Relaxed surfaces of ScNi (Pm-3m)

Miller indices refer to the conventional cell with roughly a = 3.2 Å. A slab's termination, or an adsorbate's site, needn't be the most stable one. Unless it was free, the lattice is the bulk crystal's, which may come from another functional.

A (110) slab (4 Ni and 4 Sc atoms), relaxed in r2SCAN:
8
Lattice="3.1463 0 0 0 4.4495 0 0 0 21.5743" pbc="T T F"
Sc 0 2.225 7.41
Ni 1.573 0 7.743
Ni 1.573 2.225 9.555
Sc 0 0 9.714
Sc 0 2.225 11.86
Ni 1.573 0 12.019
Ni 1.573 2.225 13.832
Sc 0 0 14.164

A (110) slab with CO added as an adsorbate (1 C, 8 Ni, 1 O and 8 Sc atoms), relaxed in r2SCAN with the first 8 atoms held:
18
Lattice="3.1463 4.4495 0 -3.1463 4.4495 0 0 0 21.5743" pbc="T T F"
Sc 0 2.225 6.16
Sc 0 6.674 6.16
Ni -1.573 4.45 6.493
Ni 1.573 4.45 6.493
Ni -1.573 2.225 8.305
Ni 1.573 2.225 8.305
Sc 0 0 8.464
Sc 0 4.45 8.464
Sc 0.001 6.605 10.56
Sc 0.002 2.205 10.721
Ni -1.619 4.355 10.801
Ni 1.62 4.355 10.802
Ni -1.382 6.646 12.654
Ni 1.387 6.648 12.659
Sc 0.002 8.816 12.928
Sc 0.001 4.482 12.973
C 0.003 2.138 13.368
O 0.009 3.024 14.355

A (110) slab with CO added as an adsorbate (1 C, 8 Ni, 1 O and 8 Sc atoms), relaxed in r2SCAN with the first 8 atoms held:
18
Lattice="3.1463 4.4495 0 -3.1463 4.4495 0 0 0 21.5743" pbc="T T F"
Sc 0 2.225 6.16
Sc 0 6.674 6.16
Ni -1.573 4.45 6.493
Ni 1.573 4.45 6.493
Ni -1.573 2.225 8.305
Ni 1.573 2.225 8.305
Sc 0 0 8.464
Sc 0 4.45 8.464
Sc 0.002 2.179 10.602
Sc -0.015 6.62 10.638
Ni -1.586 4.356 10.89
Ni 1.579 4.422 10.874
Ni 1.477 2.213 12.526
Ni 1.642 6.384 12.646
Sc -0.05 4.438 13.071
Sc 0.029 8.778 13.073
C -1.534 2.781 14.125
O -1.552 3.925 14.672

A (110) slab with CO added as an adsorbate (1 C, 8 Ni, 1 O and 8 Sc atoms), relaxed in r2SCAN with the first 8 atoms held:
18
Lattice="3.1463 4.4495 0 -3.1463 4.4495 0 0 0 21.5743" pbc="T T F"
Sc 0 2.225 6.16
Sc 0 6.674 6.16
Ni -1.573 4.45 6.493
Ni 1.573 4.45 6.493
Ni -1.573 2.225 8.305
Ni 1.573 2.225 8.305
Sc 0 0 8.464
Sc 0 4.45 8.464
Sc 0.011 2.227 10.619
Sc -0.014 6.676 10.618
Ni -1.575 4.384 10.905
Ni 1.572 4.521 10.908
Ni 1.572 2.228 12.593
Ni -1.573 2.229 12.788
Sc -0.002 0.003 12.984
Sc -0.002 4.454 12.984
C -1.566 2.236 14.521
O -1.561 2.24 15.69
